Relaxed structures from a DFT study of an O vacancy near the interface of amorphous Al2O3 on amorphous InGaZnO4

They can include metastable forms and reference structures, such as a clean host or a free molecule. Learned potentials proposed many of the starting structures, and made any amorphous part.

A periodic cell (Al52Ga20In20O157Zn20), relaxed in r2SCAN:
269
Lattice="11 0 0 0 11 0 0 0 25.6374" pbc="T T T"
O 7.586 9.47 0.206
O 0.256 9.919 0.231
Ga 8.305 3.738 0.317
In 2.58 3.951 0.484
Zn 3.484 0.54 0.571
Zn 6.942 0.238 0.678
O 5.697 7.18 0.662
Ga 5.691 5.29 1.083
O 8.976 5.322 1.081
In 3.57 7.509 1.073
O 1.385 7.731 1.133
In 9.407 9.071 1.079
O 5.867 3.214 1.179
In 10.961 6.135 1.189
O 3.837 5.382 1.321
O 3.34 9.821 1.534
O 3.057 2.18 1.594
O 9.09 2.652 1.611
Zn 10.995 2.878 1.64
O 0.42 0.951 1.726
Zn 1.469 9.662 1.847
O 0.936 4.457 2.177
O 5.841 0.266 2.347
O 9.642 7.523 2.541
O 8.797 10.595 2.461
Ga 5.811 2.096 2.574
O 6.392 5.548 2.865
Zn 8.44 5.798 2.95
Ga 10.373 0.296 3.084
O 4.288 7.704 3.076
Ga 2.837 2.011 3.4
In 4.284 9.879 3.44
Zn 8.856 2.866 3.517
O 0.396 9.717 3.493
O 1.052 6.705 3.684
O 7.165 2.074 3.828
O 4.587 2.665 3.869
Zn 4.988 4.679 3.976
Ga 1.344 4.862 3.968
Ga 10.737 7.968 3.978
O 2.893 0.336 4.093
In 7.381 10.905 4.138
O 9.343 4.549 4.253
Zn 2.871 7.118 4.271
In 6.023 7.315 4.301
O 1.641 2.991 4.353
O 6.02 9.378 4.446
O 10.112 1.462 4.481
O 3.206 5.185 4.556
O 7.919 6.892 5.015
Zn 1.613 10.188 5.029
O 2.96 8.828 5.126
Ga 5.7 2.404 5.501
O 6.162 4.211 5.529
O 8.773 10.054 5.483
Zn 0.12 2.947 5.655
O 10.656 8.109 5.776
O 6.567 0.872 5.937
O 0.846 4.899 5.884
In 8.267 4.982 5.965
O 5.046 6.815 6.128
In 2.788 4.035 6.372
In 9.768 0.543 6.491
O 4.125 2.313 6.58
In 8.666 8.232 6.607
Zn 0.282 6.517 6.743
O 0.829 10.744 6.72
In 3.867 8.287 6.939
O 9.704 2.63 7.016
Zn 2.715 0.924 7.112
O 1.478 2.522 7.172
O 4.124 10.392 7.316
Zn 5.634 5.386 7.378
O 9.402 6.286 7.393
O 1.737 7.668 7.609
In 6.333 10.815 7.673
O 7.41 4.432 7.797
O 7.022 8.806 7.8
Ga 0.804 9.281 7.88
O 3.981 4.5 8.024
O 8.417 0.411 8.14
In 8.069 2.551 8.506
O 6.057 1.874 8.638
Ga 4.392 2.71 8.551
O 10.099 9.028 8.589
In 0.235 3.043 8.796
Zn 8.525 5.507 9.028
O 3.305 1.169 9.123
O 4.176 8.319 9.055
Ga 3.853 10.215 9.223
O 5.909 6.104 9.271
O 1.931 9.755 9.342
O 10.931 1.105 9.521
O 9.428 3.802 9.641
Zn 2.24 7.591 9.578
In 6.289 8.139 9.656
O 5.673 10.39 9.818
O 1.694 3.872 10.007
In 9.334 10.927 9.987
Zn 1.621 0.507 10.12
Ga 9.978 7.885 10.102
O 8.305 7.062 10.22
Ga 4.683 5.277 10.347
O 4.536 3.41 10.378
O 0.475 6.904 10.361
Zn 6.092 1.273 10.55
O 8.046 1.51 10.581
O 3.189 6.403 10.771
Ga 2.883 2.98 11.191
O 9.764 9.357 11.268
In 1.212 5.309 11.584
O 2.177 1.374 11.707
In 9.187 2.846 11.713
O 3.378 9.369 11.828
O 5.43 5.928 12.019
Zn 7.523 6.274 11.962
Ga 4.215 7.511 11.973
O 5.888 8.486 11.958
O 5.21 1.225 12.237
O 10.955 3.674 12.247
O 8.118 4.532 12.389
Zn 5.008 10.329 12.369
O 2.849 4.218 12.527
O 10.119 1.069 12.747
Ga 0.939 1.255 13.048
Ga 9.801 8.926 13.059
O 8.301 7.749 13.198
Ga 2.292 9.134 13.332
Zn 4.355 4.889 13.431
O 0.552 8.275 13.4
O 3.266 7.37 13.515
O 0.622 5.597 13.633
Ga 5.932 2.035 13.682
O 7.786 2.183 13.757
Ga 6.691 8.442 13.755
O 1.507 10.745 13.944
O 5.876 3.84 14.022
Al 0.066 3.987 14.032
Al 7.757 4.061 14.05
O 6.261 10.197 14.063
O 1 2.516 14.338
O 9.492 9.944 14.537
Al 0.668 6.976 14.624
In 9.32 1.081 14.771
O 9.45 3.804 14.833
O 7.481 5.584 15.033
O 3.101 9.237 15.128
O 5.757 7.62 15.225
O 4.14 5.705 15.345
Al 3.651 7.516 15.33
O 5.339 1.455 15.379
O 10.212 7.236 15.565
O 1.98 6.78 15.743
Al 1.927 10.432 15.69
Al 6.208 10.936 15.669
O 3.086 3.405 15.841
Al 5.844 5.702 15.825
Al 8.657 6.494 16.047
Al 9.835 8.979 15.973
Al 1.415 2.526 16.087
O 0.677 4.269 16.106
Al 2.462 5.055 16.084
O 7.858 0.303 16.223
O 2.247 1.001 16.326
Al 4.617 2.769 16.411
O 8.22 8.26 16.368
O 0.422 9.683 16.434
O 10.544 1.876 16.473
Al 9.847 3.583 16.66
O 5.764 4.112 16.78
O 5.543 9.764 16.799
Al 6.538 8.237 16.933
O 8.098 2.803 17.238
O 8.948 5.149 17.192
O 3.968 7.673 17.294
O 6.674 6.409 17.36
Al 7.304 4.315 17.622
O 2.715 10.163 17.712
Al 7.943 1.146 17.779
Al 4.19 9.322 17.841
O 4.319 1.932 17.924
O 2.535 5.223 17.856
O 1.555 2.593 18.085
Al 2.648 1.065 18.151
Al 0.969 9.602 18.155
Al 2.738 6.887 18.334
O 10.336 3.532 18.504
O 6.526 0.532 18.65
Al 1.17 4.326 18.643
O 1.376 7.948 18.576
Al 10.905 1.817 18.68
O 6.774 8.514 18.716
O 9.344 0.848 18.814
O 10.249 9.149 18.771
O 0.893 0.244 18.891
O 0.138 5.764 18.943
Al 7.219 6.794 19.142
Al 9.473 5.056 19.223
O 7.482 4.744 19.33
O 8.956 6.84 19.333
Al 10.702 7.458 19.331
Al 5.146 1.511 19.462
O 4.566 9.35 19.626
Al 6.422 9.975 19.787
Al 9.543 10.389 19.79
O 3.366 0.882 19.881
O 3.469 6.749 19.946
O 1.907 4.262 20.343
O 5.957 6.393 20.337
O 5.994 2.807 20.449
O 0.431 1.962 20.504
O 8.028 10.175 20.569
Al 4.847 7.767 20.727
Al 1.076 0.278 20.781
Al 6.158 4.628 20.779
O 2.058 9.746 20.848
O 5.6 0.351 20.873
Al 3.774 10.466 20.945
O 9.771 4.714 20.956
Al 2.97 5.488 21.067
O 0.084 7.502 21.069
O 10.503 10.557 21.258
Al 1.329 3.044 21.488
O 6.196 8.77 21.453
O 4.395 4.58 21.643
Al 6.596 1.662 21.815
Al 0.059 5.782 21.835
Al 1.672 8.178 21.784
O 3.62 8.252 22.004
O 8.261 2.34 22.234
O 1.836 6.299 22.158
Al 7.546 9.604 22.166
O 7.182 4.857 22.301
Al 8.862 4.194 22.39
O 2.692 2.496 22.524
O 0.464 4.017 22.647
O 3.881 10.933 22.738
Al 4.155 3.376 22.933
O 6.987 0.096 23.03
O 9.012 9.014 23.012
Al 10.47 10.115 22.951
Al 2.354 0.794 23.102
O 5.619 2.395 23.131
O 9.775 5.911 23.113
O 0.785 8.928 23.29
O 5.011 6.435 23.611
Al 4.144 7.911 23.633
Al 6.555 5.737 23.716
Al 8.712 1.724 23.846
Al 9.244 7.4 23.81
Al 5.333 10.844 23.75
O 10.059 0.533 24.09
O 9.319 3.524 24.19
O 7.553 7.136 24.218
O 5.36 9.126 24.25
Al 0.1 3.941 24.335
O 4.09 3.505 24.697
O 2.092 0.504 24.81
O 2.818 8.038 24.754
Al 5.726 2.646 25.027
Al 1.048 8.406 25.03
O 6.698 4.587 25.096
O 5.194 0.817 25.238
O 7.525 1.932 25.173
O 0.996 5.151 25.223
O 10.274 7.662 25.224
Al 6.546 8.218 25.213
O 0.566 2.569 25.34
Al 0.453 0.742 25.483

A periodic cell (Al52Ga20In20O157Zn20, charge +2), relaxed in r2SCAN:
269
Lattice="11 0 0 0 11 0 0 0 25.6374" pbc="T T T"
O 7.644 9.451 0.233
O 0.291 9.912 0.23
Ga 8.304 3.698 0.253
In 2.508 3.887 0.537
O 5.711 7.115 0.687
Zn 3.664 0.43 0.803
Zn 7.342 0.262 1.013
O 8.988 5.268 1.026
O 5.783 3.196 1.147
Ga 5.666 5.231 1.116
In 3.564 7.458 1.109
O 1.371 7.7 1.14
In 9.466 9.014 1.095
In 10.971 6.095 1.183
O 3.807 5.334 1.274
O 3.066 2.138 1.628
O 8.985 2.577 1.569
Zn 10.892 2.838 1.638
O 3.327 9.679 1.577
O 0.408 0.939 1.719
Zn 1.46 9.624 1.87
O 5.565 0.298 1.951
O 0.883 4.386 2.186
O 8.762 10.592 2.449
Ga 5.689 2.034 2.52
O 9.651 7.457 2.538
O 6.391 5.494 2.88
Zn 8.426 5.72 2.883
Ga 10.377 0.297 3.083
O 4.348 7.645 3.115
Ga 2.813 1.953 3.426
In 4.348 9.83 3.443
Zn 8.733 2.802 3.497
O 0.347 9.678 3.484
O 7.077 1.867 3.733
O 1.098 6.648 3.67
O 4.564 2.613 3.888
O 2.899 0.25 4.048
Zn 4.989 4.652 4.032
Ga 1.302 4.79 3.977
Ga 10.764 7.882 3.974
O 9.246 4.487 4.202
Zn 2.918 7.049 4.317
In 6.105 7.335 4.291
O 6.197 9.435 4.272
O 9.964 1.448 4.42
O 1.594 2.902 4.359
In 7.625 10.932 4.452
O 3.175 5.104 4.56
Zn 1.626 10.087 4.99
O 7.966 6.915 5.052
O 3.034 8.782 5.143
Ga 5.664 2.326 5.513
O 6.178 4.117 5.518
Zn 0.028 2.725 5.621
O 0.755 4.777 5.85
O 10.727 8.034 5.764
O 8.933 10.108 5.818
In 8.252 4.973 5.942
O 6.648 0.906 6.083
O 5.093 6.759 6.083
In 2.708 3.925 6.335
O 4.072 2.216 6.547
Zn 0.305 6.417 6.72
In 8.743 8.185 6.699
O 0.978 10.634 6.74
In 3.956 8.225 6.964
In 9.934 0.36 7.145
Zn 2.718 0.806 7.1
O 9.678 2.486 7.102
O 1.424 2.423 7.156
Zn 5.61 5.315 7.364
O 9.428 6.21 7.38
O 4.197 10.316 7.373
O 1.837 7.506 7.58
O 7.408 4.421 7.78
O 6.988 8.758 7.791
Ga 0.902 9.102 7.808
In 6.35 10.795 7.808
O 3.932 4.439 7.956
O 10.165 8.896 8.421
O 8.33 0.343 8.525
In 7.999 2.545 8.524
Ga 4.311 2.666 8.506
O 5.986 1.876 8.637
In 0.205 3.041 8.758
Zn 8.508 5.516 9.011
O 3.263 1.118 9.09
O 4.202 8.246 9.094
O 10.844 0.974 9.273
O 5.896 6.035 9.267
O 1.934 9.661 9.32
Ga 3.84 10.136 9.28
O 9.43 3.832 9.629
Zn 2.239 7.505 9.572
In 6.303 8.083 9.646
O 5.612 10.398 9.95
Zn 1.554 0.463 9.964
O 1.627 3.88 9.998
Ga 9.973 7.94 10.034
O 8.298 7.086 10.192
O 4.476 3.373 10.36
Ga 4.672 5.239 10.357
O 0.444 6.916 10.362
In 9.28 0.238 10.494
Zn 5.931 1.435 10.564
O 7.865 1.796 10.683
O 3.16 6.338 10.792
Ga 2.817 2.974 11.166
O 9.744 9.367 11.235
O 2.056 1.364 11.567
In 1.184 5.321 11.591
In 9.118 3.101 11.686
O 3.402 9.34 11.763
O 5.394 5.895 12.023
Zn 7.478 6.393 11.97
Ga 4.207 7.484 11.963
O 5.91 8.427 11.982
Zn 5.075 10.314 12.218
O 5.13 1.234 12.274
O 10.956 3.651 12.294
O 10.041 1.033 12.425
O 8.111 4.697 12.48
O 2.787 4.152 12.561
Ga 0.841 1.256 12.906
Ga 9.806 8.932 13.026
O 8.303 7.799 13.234
Ga 2.295 9.148 13.255
Zn 4.32 4.851 13.425
O 0.548 8.295 13.371
O 3.239 7.388 13.498
O 0.576 5.615 13.627
Ga 5.939 2.03 13.67
O 7.802 2.231 13.732
Ga 6.687 8.488 13.784
O 1.474 10.77 13.816
O 5.858 3.835 14.038
Al 0.033 4.005 14.083
Al 7.712 4.113 14.092
O 6.295 10.248 14.053
O 0.697 2.343 14.36
O 9.514 10.047 14.464
Al 0.654 7.008 14.603
In 9.327 1.166 14.742
O 9.399 3.816 14.876
O 7.451 5.626 15.076
O 3.058 9.279 15.078
O 5.733 7.665 15.238
O 4.118 5.738 15.33
Al 3.623 7.562 15.307
O 5.364 1.494 15.383
O 10.192 7.301 15.535
Al 1.876 10.486 15.556
O 1.957 6.81 15.736
Al 6.229 10.977 15.663
O 3.058 3.413 15.764
Al 5.812 5.78 15.846
Al 9.802 9.05 15.9
O 0.672 4.269 15.987
Al 2.453 5.078 16.044
Al 8.647 6.557 16.044
Al 1.389 2.536 16.05
O 7.886 0.369 16.219
O 2.218 1.013 16.273
O 8.2 8.334 16.333
Al 4.623 2.828 16.36
O 0.398 9.738 16.358
O 10.516 1.917 16.581
Al 9.804 3.638 16.688
O 5.74 4.183 16.795
O 5.54 9.821 16.8
Al 6.529 8.299 16.936
O 8.966 5.225 17.207
O 8.086 2.885 17.273
O 3.954 7.732 17.266
O 6.682 6.475 17.38
Al 7.29 4.411 17.626
O 2.713 10.216 17.731
Al 7.946 1.211 17.781
O 2.504 5.249 17.819
Al 4.185 9.377 17.845
O 4.31 1.98 17.873
Al 2.671 1.105 18.086
O 1.561 2.625 18.053
Al 0.953 9.629 18.052
Al 2.715 6.928 18.275
Al 10.881 1.843 18.518
O 10.367 3.59 18.524
O 6.525 0.596 18.64
O 1.371 8.007 18.552
Al 1.184 4.35 18.679
O 6.785 8.592 18.718
O 0.854 0.276 18.796
O 9.334 0.915 18.848
O 10.264 9.209 18.775
O 0.172 5.811 19.003
Al 9.491 5.117 19.249
Al 7.246 6.881 19.153
O 7.497 4.834 19.336
Al 5.143 1.6 19.413
O 8.983 6.904 19.367
Al 10.727 7.52 19.358
O 4.567 9.444 19.643
Al 6.433 10.057 19.779
Al 9.565 10.445 19.803
O 3.344 0.954 19.856
O 3.461 6.836 19.886
O 1.959 4.283 20.34
O 5.974 6.499 20.341
O 5.98 2.909 20.386
Al 1.115 0.26 20.565
O 0.605 1.916 20.616
O 8.051 10.21 20.57
Al 6.179 4.728 20.741
Al 4.832 7.853 20.707
O 5.617 0.467 20.862
O 9.796 4.722 20.972
Al 2.966 5.586 21.006
O 2.129 9.918 21.04
Al 3.835 10.624 20.983
O 0.124 7.569 21.095
O 10.591 10.592 21.266
Al 1.46 3.069 21.522
O 6.161 8.877 21.476
O 4.403 4.697 21.553
Al 6.571 1.795 21.755
Al 0.084 5.791 21.845
Al 1.71 8.226 21.849
O 3.631 8.194 22.042
Al 7.58 9.609 22.147
O 8.249 2.336 22.194
O 1.845 6.315 22.155
O 7.204 4.895 22.273
Al 8.86 4.17 22.379
O 2.833 2.445 22.488
O 0.547 4.011 22.66
O 3.994 10.971 22.755
Al 4.19 3.576 22.874
Al 10.446 10.051 22.939
O 9.015 8.953 22.975
O 7.072 0.097 23.065
O 5.654 2.59 23.077
O 9.809 5.876 23.14
O 0.81 8.964 23.318
Al 6.573 5.704 23.728
O 4.972 6.282 23.661
Al 4.156 7.801 23.665
Al 5.447 10.69 23.73
Al 3.309 1.269 23.807
Al 8.638 1.599 23.792
Al 9.244 7.357 23.825
O 10.088 0.499 24.022
O 9.299 3.462 24.157
Al 0.08 3.925 24.324
O 7.558 7.096 24.252
O 5.397 9.021 24.283
O 3.915 3.292 24.629
O 2.828 7.98 24.77
O 2.174 0.554 24.884
O 4.878 0.924 24.902
Al 5.73 2.638 24.992
Al 1.071 8.393 25.042
O 6.677 4.5 25.061
O 7.465 1.823 25.161
O 0.985 5.122 25.229
O 10.29 7.652 25.215
O 0.546 2.559 25.345
Al 6.594 8.182 25.296
Al 0.519 0.732 25.474

A periodic cell (Al52Ga20In20O157Zn20, charge +1, net moment 1 μB), relaxed in r2SCAN:
269
Lattice="11 0 0 0 11 0 0 0 25.6374" pbc="T T T"
O 7.62 9.442 0.198
O 0.24 9.868 0.205
Ga 8.315 3.658 0.289
In 2.549 3.909 0.485
Zn 3.513 0.507 0.581
O 5.637 7.102 0.575
Zn 7.205 0.26 0.899
O 8.929 5.268 1.032
Ga 5.67 5.236 1.087
In 3.543 7.464 1.081
O 1.374 7.688 1.137
In 9.421 9.005 1.102
O 5.87 3.209 1.185
In 10.941 6.068 1.217
O 3.811 5.338 1.289
O 3.321 9.784 1.497
O 3.03 2.134 1.577
O 9.104 2.594 1.606
Zn 0.009 2.8 1.647
O 0.418 0.869 1.693
Zn 1.461 9.667 1.871
O 0.931 4.396 2.167
O 5.831 0.241 2.362
O 8.73 10.626 2.366
O 9.617 7.457 2.53
Ga 5.777 2.075 2.576
O 6.365 5.54 2.847
Zn 8.396 5.748 2.925
Ga 10.326 0.271 3.057
O 4.273 7.677 3.061
Ga 2.807 1.983 3.399
In 4.25 9.847 3.437
Zn 8.848 2.85 3.518
O 0.321 9.674 3.459
O 1.029 6.663 3.646
O 7.151 2.064 3.805
O 4.552 2.641 3.861
O 2.823 0.286 4.03
Zn 4.969 4.666 3.981
Ga 1.324 4.826 3.97
Ga 10.71 7.911 3.98
O 9.342 4.545 4.219
In 7.328 10.901 4.164
O 1.601 2.959 4.341
Zn 2.85 7.087 4.269
In 6.007 7.298 4.319
O 10.091 1.441 4.44
O 3.183 5.16 4.548
O 5.98 9.36 4.458
O 7.91 6.875 5.006
Zn 1.558 10.152 5.02
O 2.924 8.806 5.104
O 8.768 10.035 5.426
Ga 5.666 2.409 5.509
O 6.151 4.204 5.51
Zn 0.122 2.938 5.673
O 10.651 8.097 5.769
O 6.531 0.873 5.931
O 0.838 4.899 5.885
In 8.281 4.966 5.953
O 5.008 6.802 6.127
In 9.75 0.535 6.448
In 2.776 4.065 6.408
O 4.097 2.327 6.585
In 8.65 8.222 6.586
O 0.815 10.747 6.717
Zn 0.275 6.516 6.765
In 3.841 8.293 6.931
O 9.683 2.63 6.981
Zn 2.686 0.932 7.125
O 1.466 2.537 7.191
O 4.095 10.399 7.314
Zn 5.637 5.392 7.372
O 9.392 6.288 7.393
O 1.725 7.677 7.621
In 6.308 10.813 7.668
O 7.395 4.431 7.778
O 7.013 8.812 7.784
Ga 0.799 9.295 7.895
O 8.405 0.41 8.1
O 3.991 4.512 8.05
In 8.06 2.547 8.469
O 6.048 1.867 8.621
Ga 4.387 2.712 8.555
O 10.094 9.038 8.608
In 0.23 3.059 8.816
Zn 8.491 5.519 9.015
O 3.294 1.185 9.142
O 4.167 8.323 9.052
Ga 3.835 10.222 9.222
O 5.934 6.11 9.275
O 1.92 9.776 9.36
O 10.907 1.147 9.604
O 9.398 3.803 9.621
Zn 2.253 7.607 9.585
In 6.289 8.151 9.643
O 5.65 10.389 9.834
In 9.326 10.893 9.929
O 1.722 3.883 10.004
Zn 1.607 0.525 10.146
Ga 9.988 7.883 10.117
O 8.315 7.063 10.235
Ga 4.699 5.28 10.335
O 4.566 3.412 10.388
O 0.501 6.926 10.394
Zn 6.093 1.276 10.528
O 8.045 1.477 10.573
O 3.208 6.407 10.78
Ga 2.908 2.983 11.181
O 9.792 9.367 11.279
In 1.271 5.335 11.575
O 2.189 1.395 11.737
In 9.171 2.847 11.651
O 3.381 9.361 11.841
O 5.446 5.926 12.027
Zn 7.535 6.268 11.952
Ga 4.227 7.51 11.985
O 5.893 8.489 11.979
O 5.222 1.228 12.225
O 10.942 3.713 12.152
Zn 5.029 10.331 12.325
O 8.15 4.535 12.427
O 2.863 4.211 12.535
O 10.148 1.157 12.812
Ga 0.972 1.301 13.088
Ga 9.815 8.912 13.053
O 8.318 7.741 13.221
Ga 2.298 9.138 13.333
Zn 4.368 4.901 13.427
O 0.572 8.266 13.431
O 3.278 7.365 13.537
Ga 5.952 2.043 13.651
O 0.671 5.557 13.696
Ga 6.709 8.454 13.749
O 7.797 2.211 13.796
Al 10.994 3.978 13.886
O 1.516 10.767 13.952
O 5.87 3.842 14.062
Al 7.767 4.07 14.079
O 6.286 10.206 14.066
O 0.977 2.606 14.382
O 9.512 9.947 14.529
Al 0.697 6.964 14.646
In 9.317 1.077 14.765
O 9.502 3.831 14.879
O 7.509 5.593 15.062
O 3.123 9.254 15.133
O 5.355 1.466 15.345
Al 3.671 7.54 15.342
O 5.782 7.647 15.256
O 4.168 5.741 15.385
O 10.233 7.231 15.582
Al 1.961 10.46 15.674
Al 6.215 10.95 15.657
O 3.105 3.45 15.845
Al 5.875 5.753 15.844
O 1.998 6.805 15.793
Al 9.854 8.974 15.95
Al 1.452 2.572 16.109
Al 2.534 5.105 16.148
Al 8.676 6.509 16.075
O 7.874 0.317 16.215
O 2.286 1.037 16.296
Al 4.684 2.834 16.32
O 8.251 8.281 16.406
O 0.452 9.677 16.414
O 0.746 4.281 16.455
O 10.583 1.879 16.557
Al 9.886 3.612 16.7
O 5.807 4.158 16.778
O 5.557 9.799 16.827
Al 6.556 8.268 16.948
O 8.97 5.168 17.232
O 8.122 2.816 17.27
O 6.71 6.448 17.386
O 3.996 7.708 17.364
Al 7.331 4.337 17.634
O 2.738 10.206 17.705
Al 7.982 1.147 17.765
O 4.419 1.992 17.835
O 2.636 5.259 17.925
Al 4.214 9.36 17.889
Al 2.788 1.12 18.083
Al 0.989 9.572 18.099
O 1.604 2.535 18.154
Al 2.801 6.912 18.425
Al 1.149 4.348 18.49
O 6.579 0.525 18.644
Al 10.907 1.798 18.567
O 10.339 3.515 18.558
O 1.476 8.022 18.748
O 6.763 8.539 18.747
O 9.369 0.795 18.814
O 10.274 9.091 18.753
O 0.88 0.168 18.908
O 0.136 5.793 18.887
Al 9.488 5.063 19.249
Al 7.235 6.816 19.173
O 7.489 4.787 19.341
Al 5.244 1.571 19.366
O 8.972 6.855 19.447
Al 10.74 7.441 19.39
O 4.527 9.409 19.71
O 3.542 0.922 19.778
Al 6.444 9.992 19.797
Al 9.534 10.313 19.762
O 3.469 6.749 20.066
O 1.846 4.293 20.324
O 6.034 2.855 20.39
O 5.952 6.436 20.363
Al 0.937 0.318 20.644
O 0.403 1.939 20.574
O 8.052 10.095 20.593
Al 6.169 4.663 20.764
Al 4.811 7.787 20.82
O 5.724 0.419 20.871
O 9.792 4.661 20.971
Al 3.982 10.699 21.025
Al 2.981 5.417 21.086
O 0.198 7.395 21.13
O 10.553 10.425 21.246
Al 1.346 3.054 21.451
O 6.119 8.833 21.533
O 4.376 4.477 21.63
O 2.174 10.728 21.659
Al 6.618 1.76 21.761
Al 0.08 5.636 21.877
O 3.439 8.382 22.021
Al 1.666 7.879 22.082
O 8.277 2.318 22.186
Al 7.549 9.561 22.195
O 7.179 4.844 22.283
O 1.882 6.116 22.308
O 2.675 2.312 22.438
Al 8.845 4.149 22.405
O 0.497 3.93 22.673
O 4.239 10.995 22.831
Al 4.128 3.27 22.908
Al 10.404 9.954 22.948
O 8.991 8.87 22.987
O 7.192 0.09 23.125
Al 2.659 0.644 23.128
O 5.656 2.394 23.118
O 9.786 5.823 23.132
O 5.016 6.546 23.327
O 0.759 8.851 23.323
Al 4.159 8.008 23.627
Al 6.483 5.724 23.676
Al 8.641 1.564 23.78
Al 9.218 7.28 23.856
Al 5.578 10.858 23.928
O 10.103 0.45 23.971
O 9.304 3.441 24.161
O 7.528 7.063 24.247
O 5.414 9.125 24.306
Al 0.07 3.859 24.35
O 2.077 0.392 24.713
O 4.022 3.423 24.654
O 2.805 8.005 24.723
Al 5.725 2.662 25.04
O 6.599 4.527 25.021
Al 1.032 8.355 25.085
O 7.553 1.887 25.185
O 0.949 5.085 25.227
O 10.269 7.598 25.232
O 5.224 0.862 25.313
O 0.569 2.48 25.317
Al 6.575 8.18 25.258
Al 0.46 0.672 25.449
